Relaxed crystal structures

MgGeO3 (Cmcm), relaxed in r2SCAN+rVV10:
{"group": "Cmcm", "cell": {"a": 2.805, "b": 9.309, "c": 6.916}, "sites": [["Mg", "4c", 0, 0.2593, 0.25], ["Ge", "4a", 0, 0, 0], ["O", "4c", 0, 0.9162, 0.25], ["O", "8f", 0, 0.3683, 0.5605]]}

LiNbO3 (R-3c), relaxed in r2SCAN+rVV10:
{"group": "R-3c", "cell": {"a": 5.175, "c": 13.649}, "sites": [["Li", "6a", 0, 0, 0.25], ["Nb", "6b", 0, 0, 0], ["O", "18e", 0.3771, 0, 0.25]]}

SrHfO3 (Pnma), no spin, relaxed in r2SCAN+rVV10:
{"group": "Pnma", "cell": {"a": 5.779, "b": 8.14, "c": 5.755}, "sites": [["Sr", "4c", 0.0265, 0.25, 0.4944], ["Hf", "4a", 0, 0, 0], ["O", "4c", 0.4847, 0.25, 0.5705], ["O", "8d", 0.2172, 0.537, 0.7171]]}

SrSnO3 (Pnma), relaxed in PBEsol:
{"group": "Pnma", "cell": {"a": 5.738, "b": 8.077, "c": 5.707}, "sites": [["Sr", "4c", 0.0333, 0.25, 0.4926], ["Sn", "4a", 0, 0, 0], ["O", "4c", 0.4817, 0.25, 0.5745], ["O", "8d", 0.2139, 0.5394, 0.7132]]}

KTaO3 (Pm-3m), no spin, relaxed in r2SCAN+rVV10:
{"group": "Pm-3m", "cell": {"a": 3.982}, "sites": [["K", "1a", 0, 0, 0], ["Ta", "1b", 0.5, 0.5, 0.5], ["O", "3c", 0, 0.5, 0.5]]}

YAlO3 (P63cm), no spin, relaxed in r2SCAN+rVV10:
{"group": "P6_3cm", "cell": {"a": 5.913, "c": 11.482}, "sites": [["Y", "2a", 0, 0, 0], ["Y", "4b", "1/3", "2/3", 0.0419], ["Al", "6c", 0.3346, 0, 0.2753], ["O", "2a", 0, 0, 0.2941], ["O", "4b", "1/3", "2/3", 0.2611], ["O", "6c", 0.3065, 0, 0.1183], ["O", "6c", 0.3594, 0, 0.432]]}
